Relaxed structures from a DFT study of interstitial H near the interface of amorphous SiO2 on amorphous InGaZnO4 (model 2)

They can include metastable forms and reference structures, such as a clean host or a free molecule. Learned potentials proposed many of the starting structures, and made any amorphous part.

A periodic cell (Ga20HIn20O150Si35Zn20, charge -1), relaxed in r2SCAN:
246
Lattice="11 0 0 0 11 0 0 0 26.7144" pbc="T T T"
In 8.355 5.734 -0.002
O 6.966 1.335 0.082
O 7.642 3.717 0.062
In 0.005 9.053 0.09
O 3.543 9.095 0.137
Zn 9.01 1.196 0.288
Zn 10.623 3.565 0.646
O 6.702 6.877 0.659
O 6.82 9.46 0.917
Zn 5.88 0.127 0.996
O 9.745 10.565 1.004
Ga 2.552 10.549 1.129
Zn 2.695 7.596 1.255
O 9.765 7.83 1.306
Zn 2.304 2.599 1.727
O 3.916 6.238 1.721
O 4.229 0.042 1.833
H 6.149 4.427 1.839
O 1.459 9.189 1.812
O 9.473 2.442 1.861
O 0.964 4.105 2.017
O 8.985 5.34 2.083
O 1.615 0.876 2.164
Zn 10.669 6.522 2.347
In 8.481 9.19 2.294
Zn 10.535 0.735 2.464
In 7.718 3.517 2.474
In 5.803 6.279 2.493
O 3.442 3.318 3.043
O 1.444 6.842 2.951
In 2.806 5.269 3.233
O 6.581 1.989 3.374
O 7.459 7.605 3.428
Ga 4.556 10.24 3.498
Ga 1.591 8.585 3.645
O 8.933 10.797 3.552
O 3.484 8.766 3.738
In 0.019 3.576 3.785
O 6.356 10.18 3.783
Ga 8.504 5.985 3.915
Zn 4.81 2.417 4.024
O 6.84 5.106 3.981
Zn 1.917 0.827 4.251
O 0.156 1.614 4.267
Ga 7.367 0.664 4.405
O 4.411 6.225 4.444
O 10.072 6.774 4.446
O 3.847 0.626 4.503
O 9.178 4.095 4.458
O 0.887 10.005 4.63
O 1.511 4.631 5.106
Zn 6.862 8.628 5.081
Zn 10.072 0.094 5.163
Ga 3.704 7.701 5.436
Ga 5.683 5.186 5.473
O 4.558 3.629 5.646
O 1.775 7.771 5.572
O 8.602 1.336 5.659
O 4.995 9.014 5.969
Ga 2.748 3.603 6.137
In 0.245 6.311 6.116
O 8.264 9.539 6.115
O 6.622 6.776 6.249
O 6.143 0.962 6.281
O 2.341 1.788 6.309
In 8.977 3.259 6.415
In 4.27 0.078 6.517
Ga 1.07 9.466 6.469
O 6.997 4.245 6.562
O 3.963 6.656 7.04
O 10.956 10.955 6.95
O 9.532 5.332 7.178
Zn 7.826 0.371 7.277
Zn 6.114 2.665 7.305
O 2.659 9.893 7.282
Ga 0.855 1.478 7.417
O 10.838 3.004 7.426
Ga 7.712 5.812 7.411
Zn 5.513 7.795 7.517
O 10.852 8.311 7.467
Ga 9.034 8.829 7.58
O 2.784 4.09 7.911
O 8.034 2.248 8.154
O 1.059 6.089 8.198
Ga 2.959 5.923 8.363
O 8.208 7.425 8.45
O 4.386 0.623 8.606
Zn 10.95 4.514 8.633
O 8.369 10.134 8.79
Zn 3.315 2.478 8.87
O 1.624 1.425 9.1
O 5.395 3.051 9.056
O 5.388 8.744 9.104
O 7.185 5.261 9.166
Ga 0.655 7.803 9.228
In 3.506 9.72 9.181
O 2.569 7.744 9.559
Ga 8.591 2.701 9.817
O 4.142 5.73 9.828
Ga 8.73 6.174 9.87
Ga 5.638 4.634 9.96
O 0.513 9.572 10.031
Zn 9.853 10.575 9.989
O 9.935 1.503 10.23
O 9.498 4.378 10.169
O 10.355 7.055 10.288
In 7.069 8.95 10.268
In 5.255 1.319 10.444
Ga 0.674 1.997 10.537
O 3.65 2.598 10.861
O 1.038 3.801 10.884
O 7.346 2.171 11.118
Ga 3.685 7.08 11.122
O 3.5 10.592 11.077
O 7.89 7.137 11.222
O 6.117 10.613 11.326
O 8.758 9.743 11.517
Ga 2.744 3.903 11.666
In 1.569 10.113 11.743
O 5.854 4.73 11.807
Zn 10.584 4.687 11.918
O 5.283 7.837 11.892
O 0.912 1.093 12.113
O 2.965 5.682 12.24
In 9.664 7.955 12.273
O 2.693 8.264 12.28
In 7.687 0.419 12.397
Zn 6.905 3.38 12.693
In 6.686 6.414 12.781
In 4.414 9.633 12.751
O 10.759 6.294 12.899
Zn 1.465 7.018 13.144
O 0.297 9.072 13.304
O 2.636 3.4 13.446
O 6.195 1.8 13.491
O 8.086 4.734 13.521
O 10.354 3.461 13.62
O 2.45 10.486 13.807
O 9.008 0.734 13.851
In 0.973 2.104 13.889
O 8.158 7.588 13.857
In 3.506 5.074 14.244
O 5.576 10.442 14.231
O 5.31 6.208 14.444
Si 1.145 9.849 14.485
Si 9.18 4.099 14.567
Si 5.622 0.963 14.765
O 0.184 0.06 15.02
O 2.184 6.483 15.045
Si 9.543 10.994 15.148
O 4.18 1.536 15.26
O 8.288 3.034 15.415
Si 8.175 8.12 15.379
O 8.954 9.52 15.353
O 4.037 8.218 15.632
O 1.646 2.45 15.746
Si 5.316 7.227 15.738
O 1.443 8.894 15.749
O 9.85 5.014 15.752
O 6.618 8.136 15.856
Si 2.523 7.737 16.025
O 6.621 1.126 16.051
Si 3.172 2.411 16.148
O 3.868 3.991 16.16
O 9.219 0.813 16.496
Si 7.997 1.861 16.481
O 8.92 7.264 16.513
O 5.107 6.214 16.987
Si 9.388 5.835 17.073
Si 4.641 4.737 17.434
O 2.523 7.429 17.596
O 3.182 1.967 17.692
O 8.175 5.094 17.847
O 5.894 3.853 17.854
O 7.99 2.438 17.989
O 10.528 6.111 18.188
O 0.756 0.803 18.409
Si 7.387 3.84 18.486
O 3.628 4.834 18.661
Si 2.035 1.772 18.809
Si 2.549 7.902 19.14
O 1.43 3.186 19.304
O 2.956 9.452 19.322
O 9.845 9.794 19.251
Si 10.853 0.058 19.55
Si 10.847 6.541 19.724
O 1.103 7.549 19.738
O 2.898 1.045 19.982
O 3.616 7.065 19.998
O 7.381 3.888 20.09
Si 3.813 5.48 20.145
O 9.955 1.154 20.358
O 9.684 7.434 20.436
O 0.167 5.165 20.538
Si 2.554 10.543 20.466
Si 9.295 9.003 20.61
O 0.959 10.466 20.588
Si 1.298 4.004 20.697
O 5.304 5.333 20.666
O 7.708 9.07 20.98
O 2.703 4.747 21.055
Si 6.514 4.502 21.318
Si 9.416 0.609 21.799
O 1.02 2.89 21.829
O 9.841 9.997 21.831
O 7.792 0.564 21.883
O 3.198 10.266 21.891
O 5.827 3.319 22.164
O 7.418 5.507 22.162
Si 7.267 10.04 22.241
O 5.682 9.881 22.342
Si 4.365 10.582 22.944
O 10.063 1.53 22.951
O 4.687 1.149 23.081
Si 0.474 2.294 23.223
O 8.833 7.474 23.321
O 9.664 5.073 23.398
Si 5.242 2.602 23.47
Si 8.286 5.943 23.458
O 7.889 9.792 23.724
O 1.403 1.265 24.072
O 3.959 3.374 24.133
O 0.445 3.513 24.26
O 1.013 6.023 24.272
Si 8.902 8.701 24.387
O 3.899 9.987 24.36
Si 10.81 4.96 24.511
O 6.443 2.567 24.557
O 7.507 5.702 24.813
O 3.259 7.409 24.78
O 10.348 9.179 24.847
Si 2.123 6.412 25.39
O 5.612 8.41 25.43
Si 4.024 8.724 25.366
Si 1.252 1.332 25.707
Si 3.559 3.562 25.692
O 8.183 8.195 25.775
O 2.861 5.005 25.884
O 10.267 5.008 26.054
Si 6.487 2.79 26.167
O 10.838 1.888 26.269
O 2.466 2.417 26.269
O 1.574 10.861 26.28
O 4.926 3.232 26.545
Si 6.757 8.261 26.535
O 1.36 7.177 26.587

A periodic cell (Ga20HIn20O150Si35Zn20, charge -1), relaxed in r2SCAN:
246
Lattice="11 0 0 0 11 0 0 0 26.7144" pbc="T T T"
In 8.378 5.782 0.063
In 0.024 9.023 0.058
O 3.516 9.035 0.134
O 6.975 1.436 0.156
Zn 9.006 1.135 0.258
O 7.254 3.948 0.499
Zn 10.689 3.507 0.608
O 6.746 6.949 0.738
O 6.958 9.569 0.791
Zn 5.885 0.132 0.976
O 9.796 10.543 0.976
Ga 2.55 10.506 1.108
Zn 2.678 7.527 1.254
O 9.776 7.808 1.285
Zn 2.305 2.554 1.732
O 3.937 6.164 1.678
O 4.221 0.057 1.782
O 9.508 2.407 1.775
O 1.467 9.147 1.814
O 0.976 4.074 1.998
O 1.603 0.832 2.137
O 9.073 5.335 2.064
Zn 10.727 6.502 2.309
In 8.546 9.249 2.267
Zn 10.562 0.748 2.458
H 5.188 8.648 2.45
In 7.882 3.497 2.577
In 5.657 6.893 2.591
O 3.444 3.28 3.033
O 1.482 6.814 2.952
In 2.871 5.246 3.219
O 6.603 2.075 3.367
Ga 4.61 10.095 3.392
O 7.6 7.72 3.487
O 8.962 10.881 3.505
O 6.74 5.183 3.6
Ga 1.52 8.561 3.662
In 0.069 3.611 3.809
Ga 8.489 6.046 3.801
O 6.406 10.264 3.809
Zn 4.787 2.334 3.999
O 3.326 8.872 3.957
Zn 1.946 0.765 4.214
O 0.214 1.642 4.274
O 3.882 0.557 4.421
Ga 7.379 0.733 4.399
O 9.14 4.064 4.388
O 4.397 6.304 4.446
O 10.102 6.682 4.418
O 0.788 9.983 4.627
O 1.542 4.631 5.093
Zn 6.912 8.732 5.1
Zn 10.081 0.093 5.155
Ga 5.738 5.178 5.268
Ga 3.658 7.759 5.504
O 8.634 1.356 5.647
O 4.588 3.659 5.567
O 1.701 7.747 5.614
O 5.066 9.019 5.983
Ga 2.791 3.606 6.104
In 0.232 6.295 6.131
O 6.65 6.749 6.122
O 8.333 9.603 6.119
O 6.158 1.005 6.243
O 2.414 1.784 6.301
In 4.298 0.064 6.448
In 9.023 3.258 6.397
O 7.04 4.245 6.379
Ga 1.05 9.459 6.47
O 10.98 10.972 6.958
O 3.944 6.732 7.072
Zn 6.115 2.725 7.219
O 9.536 5.309 7.158
O 2.684 9.859 7.225
Zn 7.827 0.4 7.268
Ga 7.713 5.798 7.315
Ga 0.9 1.486 7.384
O 10.888 3.02 7.399
Zn 5.581 7.763 7.478
O 10.837 8.323 7.5
Ga 9.033 8.851 7.599
O 2.818 4.108 7.87
O 8.035 2.286 8.119
O 1.052 6.079 8.217
Ga 2.951 5.934 8.356
O 8.176 7.413 8.374
O 4.409 0.601 8.561
Zn 10.974 4.494 8.66
Zn 3.33 2.482 8.825
O 8.335 10.141 8.8
O 5.396 3.059 8.982
O 1.65 1.431 9.078
O 7.166 5.245 9.066
O 5.394 8.698 9.08
In 3.531 9.702 9.131
Ga 0.639 7.803 9.234
O 2.55 7.758 9.573
Ga 8.584 2.7 9.794
O 4.124 5.727 9.823
Ga 8.693 6.169 9.808
Ga 5.627 4.637 9.905
Zn 9.819 10.581 10.003
O 0.462 9.558 10.058
O 9.938 1.51 10.192
O 9.473 4.38 10.154
O 10.315 7.045 10.256
In 7.034 8.948 10.277
In 5.266 1.325 10.382
Ga 0.68 1.991 10.505
O 3.68 2.627 10.822
O 1.034 3.806 10.84
O 3.484 10.577 11.033
O 7.336 2.153 11.086
Ga 3.675 7.089 11.116
O 7.868 7.12 11.18
O 6.087 10.621 11.309
O 8.723 9.735 11.523
Ga 2.745 3.913 11.632
O 5.884 4.734 11.745
In 1.566 10.109 11.723
Zn 10.574 4.686 11.894
O 5.283 7.848 11.873
O 0.906 1.095 12.085
O 2.959 5.686 12.23
In 9.655 7.944 12.234
O 2.7 8.268 12.295
In 7.646 0.408 12.406
Zn 6.908 3.383 12.652
In 4.405 9.649 12.724
In 6.676 6.41 12.757
O 10.763 6.294 12.87
Zn 1.454 7.04 13.156
O 0.295 9.063 13.297
O 2.623 3.403 13.411
O 6.199 1.822 13.482
O 8.072 4.723 13.525
O 10.344 3.457 13.6
O 8.16 7.569 13.83
O 2.435 10.507 13.789
O 8.978 0.713 13.851
In 0.968 2.101 13.864
In 3.47 5.079 14.236
O 5.586 10.459 14.195
O 5.287 6.208 14.415
Si 1.138 9.856 14.47
Si 9.174 4.087 14.561
Si 5.618 0.977 14.745
O 0.17 0.065 15.001
O 2.171 6.492 15.072
Si 9.53 10.973 15.14
O 4.166 1.539 15.221
O 8.976 9.483 15.342
O 8.303 3.02 15.426
Si 8.17 8.097 15.354
O 4.031 8.228 15.614
O 1.643 2.474 15.717
O 9.852 5.004 15.742
Si 5.304 7.231 15.705
O 1.444 8.913 15.743
O 6.606 8.144 15.807
O 6.6 1.134 16.043
Si 2.522 7.758 16.036
Si 3.17 2.417 16.116
O 3.881 3.989 16.141
O 9.192 0.776 16.494
Si 7.987 1.845 16.482
O 8.864 7.223 16.507
O 5.102 6.221 16.961
Si 9.401 5.82 17.071
Si 4.656 4.74 17.414
O 2.544 7.496 17.618
O 3.179 1.953 17.653
O 5.923 3.879 17.839
O 8.244 5.053 17.906
O 7.975 2.407 17.996
O 10.566 6.15 18.148
O 0.764 0.774 18.394
Si 7.4 3.816 18.506
O 3.642 4.817 18.644
Si 2.035 1.764 18.772
Si 2.58 7.903 19.182
O 9.889 9.763 19.243
O 1.412 3.174 19.255
O 2.997 9.441 19.434
Si 10.872 0.044 19.551
Si 10.863 6.529 19.704
O 1.136 7.516 19.772
O 2.915 1.068 19.946
O 3.656 7.032 19.997
O 7.357 3.837 20.114
Si 3.806 5.44 20.14
O 9.94 1.126 20.34
O 9.694 7.413 20.417
O 0.134 5.13 20.496
Si 2.579 10.593 20.509
Si 9.307 8.979 20.591
O 0.982 10.504 20.616
Si 1.269 3.975 20.657
O 5.267 5.231 20.718
O 7.716 9.046 20.95
O 2.663 4.73 21.024
Si 6.499 4.429 21.361
Si 9.412 0.582 21.786
O 1.003 2.847 21.781
O 9.845 9.97 21.818
O 7.79 0.527 21.885
O 3.225 10.461 21.951
O 5.867 3.239 22.245
O 7.377 5.454 22.21
Si 7.265 9.999 22.22
O 5.675 9.857 22.316
O 10.053 1.513 22.932
Si 4.419 10.588 23.013
Si 0.478 2.258 23.188
O 8.84 7.389 23.317
O 4.889 1.087 23.364
O 9.652 4.979 23.374
Si 8.286 5.863 23.487
Si 5.311 2.617 23.614
O 7.883 9.714 23.696
O 1.391 1.206 24.03
O 3.952 3.34 24.179
O 0.495 3.483 24.221
O 0.961 6.008 24.27
Si 8.915 8.636 24.356
O 3.891 9.89 24.355
Si 10.796 4.898 24.492
O 6.465 2.802 24.743
O 3.26 7.327 24.801
O 10.351 9.138 24.812
O 7.563 5.608 24.874
Si 2.081 6.369 25.39
Si 4.024 8.649 25.378
O 5.617 8.361 25.454
Si 1.206 1.258 25.663
Si 3.467 3.508 25.717
O 8.202 8.116 25.741
O 2.76 4.944 25.895
O 10.229 4.914 26.028
O 10.783 1.827 26.181
O 2.382 2.353 26.251
O 1.546 10.797 26.255
Si 6.375 2.892 26.37
Si 6.799 8.278 26.53
O 1.325 7.142 26.585
O 4.768 3.167 26.66

A periodic cell (Ga20HIn20O150Si35Zn20, charge -1), relaxed in r2SCAN:
246
Lattice="11 0 0 0 11 0 0 0 26.7144" pbc="T T T"
O 7.022 1.366 0.08
In 8.384 5.712 0.084
In 0.03 9.026 0.088
O 3.539 9.089 0.148
Zn 9.059 1.126 0.209
O 7.274 3.876 0.493
Zn 10.753 3.482 0.663
O 6.729 6.883 0.745
O 6.824 9.459 0.936
Zn 5.911 0.149 0.978
O 9.793 10.54 1.015
Ga 2.547 10.594 1.108
Zn 2.699 7.62 1.262
O 9.795 7.807 1.336
H 3.521 3.742 1.593
O 9.495 2.375 1.75
O 4.007 6.283 1.667
O 4.248 0.06 1.804
O 1.476 9.224 1.826
Zn 2.449 2.637 1.91
O 1.663 0.956 2.143
O 0.913 4.161 2.11
O 9.04 5.319 2.085
In 8.537 9.221 2.287
Zn 10.745 6.481 2.353
Zn 10.566 0.773 2.459
In 7.897 3.421 2.599
In 5.739 6.691 2.621
O 1.534 6.832 2.936
In 2.848 5.172 3.027
O 6.52 2.037 3.386
O 7.473 7.648 3.47
Ga 4.559 10.244 3.465
O 8.904 10.842 3.54
O 6.745 5.069 3.646
Ga 1.637 8.591 3.646
O 3.557 8.715 3.68
Ga 8.498 5.976 3.833
O 6.355 10.187 3.77
In 0.103 3.65 3.948
O 2.96 3.239 3.955
O 0.117 1.637 4.244
Zn 4.772 2.386 4.174
Zn 1.91 0.899 4.322
Ga 7.32 0.682 4.437
O 9.122 4.066 4.407
O 4.412 6.182 4.412
O 10.059 6.748 4.415
O 3.853 0.584 4.508
O 0.921 10.028 4.611
Zn 6.879 8.69 5.13
Zn 10.056 0.099 5.152
O 1.313 4.721 5.321
Ga 5.757 5.141 5.351
Ga 3.707 7.664 5.432
O 1.793 7.802 5.545
O 8.601 1.359 5.65
O 4.713 3.609 5.793
Ga 2.753 3.563 5.944
O 5.002 8.986 5.955
In 0.224 6.368 6.149
O 6.636 6.753 6.14
O 8.312 9.576 6.102
O 6.152 0.952 6.226
O 2.327 1.741 6.307
In 9.015 3.254 6.431
O 7.109 4.27 6.43
In 4.288 0.041 6.52
Ga 1.091 9.488 6.454
O 10.951 10.951 6.937
O 3.961 6.666 7.038
Zn 6.078 2.746 7.223
O 9.565 5.333 7.179
Zn 7.825 0.413 7.292
Ga 7.744 5.833 7.338
O 2.672 9.89 7.29
Ga 0.863 1.464 7.436
O 10.806 2.961 7.509
Zn 5.53 7.753 7.498
O 10.881 8.314 7.458
Ga 9.069 8.87 7.581
O 2.774 4.034 7.777
O 7.989 2.276 8.139
Ga 2.966 5.813 8.29
O 1.098 6.108 8.267
O 8.213 7.439 8.37
O 4.409 0.639 8.586
Zn 10.986 4.522 8.642
Zn 3.314 2.484 8.805
O 8.368 10.153 8.784
O 5.397 3.085 9.009
O 5.414 8.775 9.043
O 1.64 1.399 9.11
O 7.148 5.309 9.082
In 3.53 9.747 9.192
Ga 0.681 7.817 9.254
O 2.573 7.847 9.627
Ga 8.58 2.721 9.796
O 4.087 5.725 9.801
Ga 8.704 6.198 9.819
Ga 5.621 4.669 9.912
Zn 9.827 10.602 10.015
O 0.465 9.579 10.064
O 9.924 1.53 10.215
O 9.459 4.407 10.155
O 10.326 7.077 10.259
In 7.041 8.982 10.269
In 5.262 1.376 10.416
Ga 0.67 2.01 10.517
O 3.643 2.645 10.809
O 1.022 3.826 10.835
O 7.334 2.193 11.1
Ga 3.647 7.115 11.106
O 3.489 10.628 11.083
O 7.87 7.159 11.178
O 6.096 10.653 11.302
O 8.724 9.765 11.523
Ga 2.733 3.942 11.626
In 1.564 10.129 11.743
O 5.862 4.766 11.754
O 5.27 7.873 11.841
Zn 10.568 4.716 11.887
O 0.893 1.113 12.098
O 2.946 5.715 12.224
In 9.654 7.974 12.236
O 2.702 8.295 12.335
In 7.653 0.443 12.403
Zn 6.906 3.42 12.658
In 6.665 6.447 12.746
In 4.403 9.664 12.748
O 10.757 6.322 12.872
Zn 1.445 7.069 13.177
O 0.285 9.089 13.313
O 2.618 3.431 13.407
O 6.188 1.851 13.475
O 8.072 4.765 13.511
O 10.342 3.491 13.592
O 8.99 0.768 13.841
O 8.143 7.609 13.822
O 2.425 10.536 13.812
In 0.961 2.129 13.865
In 3.467 5.104 14.232
O 5.594 10.486 14.203
O 5.28 6.239 14.41
Si 9.174 4.128 14.547
Si 1.129 9.881 14.488
Si 5.614 1.008 14.743
O 0.16 0.088 15.018
Si 9.52 0.02 15.135
O 2.172 6.512 15.084
O 4.158 1.562 15.212
Si 8.162 8.139 15.346
O 8.932 9.543 15.324
O 8.294 3.066 15.411
O 4.028 8.254 15.622
O 1.635 2.501 15.717
O 9.855 5.045 15.726
Si 5.298 7.25 15.71
O 6.606 8.152 15.824
O 1.437 8.931 15.756
O 6.595 1.184 16.042
Si 2.521 7.78 16.048
Si 3.162 2.434 16.114
O 3.873 4.006 16.144
O 9.185 0.825 16.489
Si 7.984 1.897 16.474
O 8.908 7.287 16.483
Si 9.402 5.869 17.048
O 5.086 6.238 16.96
Si 4.642 4.758 17.418
O 3.172 1.951 17.645
O 2.548 7.516 17.629
O 8.207 5.124 17.848
O 5.91 3.904 17.851
O 7.987 2.471 17.984
O 10.553 6.165 18.149
O 0.759 0.766 18.392
Si 7.403 3.881 18.485
O 3.632 4.832 18.65
Si 2.028 1.762 18.763
O 1.404 3.176 19.235
Si 2.575 7.91 19.197
O 9.889 9.749 19.249
O 2.988 9.447 19.458
Si 10.862 0.041 19.55
Si 10.855 6.534 19.706
O 1.128 7.52 19.776
O 2.907 1.075 19.943
O 3.643 7.033 20.017
O 7.404 3.939 20.091
Si 3.796 5.44 20.153
O 9.908 1.123 20.312
O 9.693 7.41 20.437
O 0.126 5.129 20.486
Si 2.568 10.607 20.522
Si 1.256 3.969 20.641
Si 9.301 8.976 20.601
O 0.969 10.522 20.629
O 5.257 5.232 20.736
O 2.65 4.718 21.024
O 7.709 9.022 20.963
Si 6.522 4.46 21.351
O 0.97 2.831 21.75
Si 9.367 0.595 21.759
O 9.823 9.988 21.817
O 7.747 0.515 21.852
O 3.219 10.486 21.964
O 5.943 3.208 22.182
O 7.361 5.481 22.246
Si 7.249 9.988 22.22
O 5.66 9.831 22.318
O 9.973 1.557 22.895
Si 4.425 10.599 23.014
Si 0.425 2.247 23.152
O 4.92 1.093 23.35
O 9.642 5.006 23.412
O 8.82 7.416 23.368
Si 8.277 5.886 23.52
Si 5.381 2.621 23.565
O 7.87 9.741 23.706
O 1.295 1.144 23.966
O 4.046 3.398 24.105
O 0.48 3.47 24.187
O 0.966 5.993 24.314
Si 8.888 8.669 24.399
O 3.905 9.914 24.366
Si 10.799 4.881 24.515
O 6.572 2.781 24.669
O 3.241 7.356 24.819
O 7.553 5.636 24.911
O 10.329 9.164 24.855
Si 2.104 6.352 25.415
Si 4.019 8.671 25.388
O 5.604 8.339 25.473
Si 1.22 1.255 25.607
Si 3.512 3.477 25.644
O 8.178 8.184 25.8
O 2.827 4.932 25.868
O 2.428 2.313 26.055
O 10.244 4.872 26.057
O 10.817 1.839 26.185
Si 6.438 2.834 26.295
O 1.54 10.803 26.251
O 4.837 3.076 26.536
O 1.355 7.12 26.626
Si 6.762 8.238 26.569

A periodic cell (Ga20HIn20O150Si35Zn20, charge +1), relaxed in r2SCAN:
246
Lattice="11 0 0 0 11 0 0 0 26.7144" pbc="T T T"
In 8.57 5.868 0.132
H 5.95 6.283 0.129
In 0.02 9.031 0.063
O 3.52 9.041 0.148
Zn 9.052 1.157 0.239
O 7.013 1.49 0.194
O 7.235 4.03 0.531
Zn 10.768 3.48 0.631
O 6.53 6.902 0.611
O 6.759 9.472 0.942
O 9.747 10.516 1
Ga 2.555 10.513 1.122
Zn 5.966 0.277 1.173
Zn 2.662 7.549 1.24
O 9.677 7.736 1.225
Zn 2.374 2.523 1.743
O 4.012 6.258 1.689
O 4.24 0.023 1.823
O 9.535 2.408 1.79
O 1.434 9.163 1.818
O 1.034 4.05 2.043
O 9.067 5.328 2.121
O 1.63 0.834 2.171
In 8.502 9.237 2.272
Zn 10.686 6.581 2.412
Zn 10.567 0.723 2.466
In 7.869 3.44 2.564
In 5.648 6.748 2.763
O 3.593 3.339 2.907
O 1.496 6.826 2.918
In 2.821 5.216 3.177
O 6.585 1.961 3.307
O 7.457 7.644 3.408
Ga 4.555 10.245 3.5
O 8.935 10.819 3.541
O 6.723 5.081 3.657
Ga 1.642 8.575 3.653
O 3.556 8.712 3.693
O 6.369 10.192 3.745
In 0.038 3.598 3.813
Ga 8.47 5.95 3.878
Zn 4.806 2.383 4.025
O 0.145 1.624 4.247
Zn 1.906 0.826 4.306
O 9.114 4.062 4.401
O 10.046 6.748 4.416
O 3.855 0.618 4.51
Ga 7.348 0.679 4.455
O 4.383 6.229 4.459
O 0.927 10.004 4.621
O 1.527 4.635 5.064
Zn 6.893 8.699 5.133
Zn 10.066 0.083 5.168
Ga 5.703 5.115 5.36
Ga 3.697 7.71 5.503
O 1.782 7.762 5.539
O 4.536 3.625 5.587
O 8.631 1.363 5.651
O 5.03 9.012 5.948
Ga 2.738 3.617 6.141
In 0.221 6.334 6.148
O 6.645 6.735 6.089
O 8.336 9.572 6.081
O 6.183 0.961 6.22
O 2.329 1.8 6.267
In 9.033 3.263 6.441
O 7.015 4.219 6.42
In 4.306 0.074 6.532
Ga 1.081 9.483 6.473
O 10.979 10.974 6.931
O 9.525 5.322 7.077
O 3.993 6.674 7.056
Zn 7.874 0.403 7.308
Zn 6.155 2.674 7.296
Ga 7.721 5.804 7.315
O 2.699 9.857 7.252
Ga 0.871 1.492 7.424
O 10.892 3.045 7.434
O 10.863 8.317 7.435
Zn 5.588 7.755 7.497
Ga 9.043 8.842 7.585
O 2.792 4.121 7.898
O 8.04 2.279 8.139
O 1.058 6.094 8.19
O 8.18 7.406 8.338
Ga 2.964 5.963 8.38
O 4.413 0.629 8.585
Zn 0.085 4.469 8.765
O 8.367 10.132 8.778
Zn 3.335 2.51 8.867
O 5.392 3.067 9.014
O 5.416 8.766 9.04
O 1.665 1.432 9.084
O 7.177 5.25 9.057
Ga 0.652 7.823 9.234
In 3.527 9.72 9.183
O 2.565 7.748 9.545
Ga 8.594 2.703 9.828
O 4.156 5.755 9.821
Ga 8.698 6.177 9.813
Ga 5.648 4.652 9.925
O 0.496 9.584 10.028
Zn 9.816 10.576 10.034
O 9.962 1.511 10.152
O 9.479 4.39 10.155
O 10.305 7.083 10.222
In 7.005 8.952 10.326
In 5.255 1.349 10.449
Ga 0.693 1.987 10.52
O 3.659 2.643 10.844
O 1.027 3.829 10.786
O 7.345 2.158 11.106
Ga 3.693 7.091 11.14
O 3.483 10.605 11.062
O 7.867 7.125 11.177
O 6.08 10.636 11.322
O 8.713 9.747 11.526
Ga 2.724 3.934 11.65
In 1.557 10.122 11.744
O 5.904 4.748 11.751
Zn 10.558 4.674 11.922
O 5.3 7.883 11.859
O 0.904 1.113 12.103
O 2.973 5.697 12.237
In 9.648 7.955 12.249
O 2.702 8.278 12.278
In 7.616 0.404 12.462
Zn 6.928 3.401 12.677
O 10.777 6.311 12.834
In 6.683 6.421 12.78
In 4.384 9.658 12.774
Zn 1.459 7.057 13.178
O 0.295 9.075 13.298
O 2.57 3.431 13.416
O 6.179 1.853 13.488
O 8.081 4.753 13.528
O 10.336 3.48 13.609
O 8.993 0.754 13.849
O 8.161 7.596 13.83
O 2.435 10.5 13.8
In 0.941 2.11 13.899
O 5.614 10.493 14.192
In 3.455 5.081 14.268
O 5.269 6.229 14.408
Si 1.129 9.866 14.487
Si 9.173 4.119 14.581
Si 5.613 1.01 14.764
O 0.165 0.085 15.004
O 2.162 6.512 15.077
Si 9.52 0.01 15.151
O 4.151 1.548 15.227
O 8.951 9.525 15.331
O 8.296 3.056 15.44
Si 8.163 8.128 15.359
O 4.019 8.247 15.61
O 1.64 2.498 15.736
O 9.854 5.042 15.749
Si 5.293 7.247 15.707
O 6.596 8.157 15.798
O 1.426 8.923 15.757
O 6.595 1.18 16.058
Si 3.166 2.428 16.138
Si 2.514 7.775 16.052
O 3.885 3.997 16.16
O 9.186 0.816 16.503
Si 7.982 1.889 16.509
O 8.874 7.265 16.506
O 5.089 6.236 16.958
Si 9.399 5.86 17.079
Si 4.652 4.76 17.437
O 2.545 7.516 17.632
O 3.172 1.962 17.671
O 5.918 3.913 17.886
O 8.232 5.099 17.904
O 7.977 2.455 18.022
O 10.559 6.181 18.163
O 0.744 0.794 18.402
Si 7.405 3.869 18.535
O 3.637 4.845 18.664
Si 2.014 1.787 18.778
Si 2.571 7.925 19.198
O 1.391 3.201 19.252
O 9.862 9.784 19.258
O 2.984 9.465 19.449
Si 10.853 0.063 19.557
Si 10.851 6.554 19.719
O 1.124 7.541 19.787
O 2.885 1.099 19.962
O 3.643 7.055 20.021
O 7.383 3.933 20.15
Si 3.792 5.464 20.162
O 9.921 1.144 20.352
O 9.68 7.431 20.443
O 0.117 5.154 20.516
Si 2.555 10.62 20.512
Si 9.285 8.996 20.601
O 0.958 10.521 20.628
Si 1.255 3.998 20.655
O 5.246 5.255 20.768
O 2.647 4.746 21.039
O 7.692 9.058 20.973
Si 6.487 4.462 21.395
Si 9.393 0.596 21.791
O 0.988 2.862 21.781
O 9.817 9.982 21.839
O 7.769 0.553 21.896
O 3.205 10.511 21.959
O 5.878 3.227 22.245
Si 7.238 10.028 22.222
O 7.294 5.462 22.355
O 5.65 9.878 22.354
O 10.046 1.51 22.95
Si 4.391 10.629 23.019
Si 0.474 2.252 23.174
O 4.889 1.107 23.423
O 8.809 7.406 23.399
O 9.587 4.974 23.468
Si 5.326 2.638 23.622
Si 8.246 5.889 23.583
O 7.855 9.755 23.713
O 1.396 1.206 24.028
O 3.972 3.382 24.188
O 0.487 3.468 24.227
O 0.944 6.002 24.275
Si 8.886 8.694 24.373
O 3.819 9.945 24.361
Si 10.796 4.878 24.507
O 6.483 2.849 24.761
O 3.218 7.351 24.802
O 10.326 9.165 24.846
O 7.581 5.716 25.032
Si 2.055 6.374 25.388
O 5.555 8.383 25.386
Si 3.95 8.696 25.352
Si 1.229 1.258 25.653
Si 3.474 3.526 25.717
O 8.146 8.258 25.803
O 2.769 4.97 25.922
O 10.3 4.892 26.075
O 10.809 1.817 26.206
O 2.399 2.36 26.252
O 1.55 10.801 26.274
Si 6.393 2.945 26.382
Si 6.704 8.385 26.47
O 1.306 7.154 26.591
O 4.781 3.21 26.671
